Relaxed crystal structures

BiP3O9 (P21/c), relaxed in r2SCAN:
{"group": "P2_1/c", "cell": {"a": 7.189, "b": 6.947, "c": 13.77, "beta": 93.45}, "sites": [["Bi", "4e", 0.2417, 0.1368, 0.0678], ["P", "4e", 0.2344, 0.6863, 0.3638], ["P", "4e", 0.2937, 0.1026, 0.3235], ["P", "4e", 0.2945, 0.6082, 0.159], ["O", "4e", 0.0876, 0.6114, 0.4275], ["O", "4e", 0.189, 0.5944, 0.8428], ["O", "4e", 0.198, 0.5868, 0.2604], ["O", "4e", 0.2071, 0.034, 0.5888], ["O", "4e", 0.2156, 0.179, 0.2281], ["O", "4e", 0.2839, 0.2312, 0.4085], ["O", "4e", 0.298, 0.6861, 0.6309], ["O", "4e", 0.4304, 0.6602, 0.4031], ["O", "4e", 0.4993, 0.5307, 0.19]]}

LuBi(PO4)2 (P3221), relaxed in r2SCAN:
{"group": "P3_221", "cell": {"a": 6.897, "c": 12.579}, "sites": [["Bi", "3b", 0.4908, 0, "1/6"], ["Lu", "3a", 0.4896, 0, "2/3"], ["P", "6c", 0.4747, -0.0003, 0.4228], ["O", "6c", 0.4124, 0.1349, 0.4997], ["O", "6c", 0.5417, 0.8728, 0.5016], ["O", "6c", 0.2772, 0.8481, 0.3513], ["O", "6c", 0.6701, 0.145, 0.3475]]}

Cs2BiReO6 (C2/c), relaxed in r2SCAN:
{"group": "C2/c", "cell": {"a": 8.535, "b": 21.745, "c": 6.013, "beta": 123.97}, "sites": [["Bi", "4e", 0, 0.0372, 0.25], ["Cs", "4e", 0, 0.8401, 0.25], ["Cs", "4e", 0, 0.5519, 0.25], ["Re", "4e", 0, 0.3121, 0.25], ["O", "8f", 0.1705, 0.975, 0.2149], ["O", "8f", 0.6517, 0.1415, 1.0206], ["O", "8f", 0.3692, 0.2326, 0.8283]]}

Cs2BiReO6 (P-1), relaxed in r2SCAN:
{"group": "P-1", "cell": {"a": 7.181, "b": 11.482, "c": 12.19, "alpha": 101.18, "beta": 105.79, "gamma": 101.39}, "sites": [["Cs", "2i", 0.0547, 0.1508, 0.1389], ["Cs", "2i", 0.0572, 0.6636, 0.0985], ["Cs", "2i", 0.3195, 0.2857, 0.6313], ["Cs", "2i", 0.371, 0.8127, 0.7005], ["Bi", "2i", 0.4475, 0.5812, 0.9005], ["Bi", "2i", 0.4614, 0.1256, 0.9505], ["Re", "2i", 0.1768, 0.5077, 0.3815], ["Re", "2i", 0.1943, 0.9501, 0.3883], ["O", "2i", 0.0126, 0.5934, 0.3341], ["O", "2i", 0.0255, 0.1204, 0.7277], ["O", "2i", 0.0548, 0.3789, 0.4136], ["O", "2i", 0.1565, 0.9304, 0.5184], ["O", "2i", 0.2641, 0.105, 0.393], ["O", "2i", 0.2727, 0.4626, 0.2696], ["O", "2i", 0.295, 0.7459, 0.9189], ["O", "2i", 0.3077, 0.267, 0.0151], ["O", "2i", 0.3466, 0.0182, 0.0487], ["O", "2i", 0.3624, 0.5455, 0.0435], ["O", "2i", 0.3736, 0.5994, 0.5043], ["O", "2i", 0.379, 0.8824, 0.363]]}

Cs2Bi2Re2O11 (P3), relaxed in r2SCAN:
{"group": "P3", "cell": {"a": 6.164, "c": 11.576}, "sites": [["Bi", "1b", "1/3", "2/3", 0.096], ["Bi", "1c", "2/3", "1/3", 0.0988], ["O", "3d", 0.4728, 0.4681, 0.0035], ["Re", "1a", 0, 0, 0.3307], ["O", "1a", 0, 0, 0.4796], ["O", "3d", 0.0768, 0.2944, 0.2801], ["Cs", "1b", "1/3", "2/3", 0.4996], ["Re", "1c", "2/3", "1/3", 0.6491], ["O", "1c", "2/3", "1/3", 0.4992], ["O", "3d", 0.5963, 0.5564, 0.6973], ["Cs", "1a", 0, 0, 0.8597]]}

CsBiRe2O9 (P-1), relaxed in r2SCAN:
{"group": "P-1", "cell": {"a": 11.091, "b": 5.258, "c": 9.726, "alpha": 89.23, "beta": 91.04, "gamma": 119.17}, "sites": [["Bi", "2i", 0.1551, -0.0022, 0.0018], ["Cs", "2i", 0.2644, 1.0405, 0.5079], ["Re", "2i", 0.0831, 0.3435, 0.2582], ["Re", "2i", 0.5648, 0.2423, 0.1842], ["O", "2i", 0.9295, 0.7143, -0.0302], ["O", "2i", 0.2245, 0.2899, 0.2282], ["O", "2i", 0.9137, 0.0447, 0.2356], ["O", "2i", 0.1021, 0.6845, 0.2169], ["O", "2i", 0.0903, 0.3575, 0.4361], ["O", "2i", 0.4035, -0.0017, 0.1213], ["O", "2i", 0.6418, 0.5482, 0.0793], ["O", "2i", 0.6676, 0.0804, 0.1944], ["O", "2i", 0.5496, 0.3404, 0.3499]]}

Cs2BiReO6 (C2/c), relaxed in r2SCAN:
{"group": "C2/c", "cell": {"a": 12.604, "b": 13.375, "c": 5.977, "beta": 95.56}, "sites": [["Bi", "4e", 0, 0.0641, 0.25], ["Re", "4e", 0, 0.6229, 0.25], ["Cs", "8f", 0.2467, 0.8775, 0.2002], ["O", "8f", 0.1018, 0.9733, 0.4616], ["O", "8f", 0.9347, 0.6987, 0.427], ["O", "8f", 0.0943, 0.5503, 0.4051]]}

Cs2BiReO6 (Fm-3m), relaxed in r2SCAN:
{"group": "Fm-3m", "cell": {"a": 8.614}, "sites": [["Re", "4a", 0, 0, 0], ["Bi", "4b", 0.5, 0.5, 0.5], ["Cs", "8c", 0.25, 0.25, 0.25], ["O", "24e", 0.2193, 0, 0]]}

Cs2BiReO6 (R3m), relaxed in r2SCAN:
{"group": "R3m", "cell": {"a": 6.117, "c": 15.983}, "sites": [["Re", "3a", 0, 0, 0], ["Bi", "3a", 0, 0, 0.5264], ["Cs", "3a", 0, 0, 0.2486], ["Cs", "3a", 0, 0, 0.7563], ["O", "9b", 0.1437, 0.8563, 0.0565], ["O", "9b", 0.8483, 0.1517, 0.9204]]}
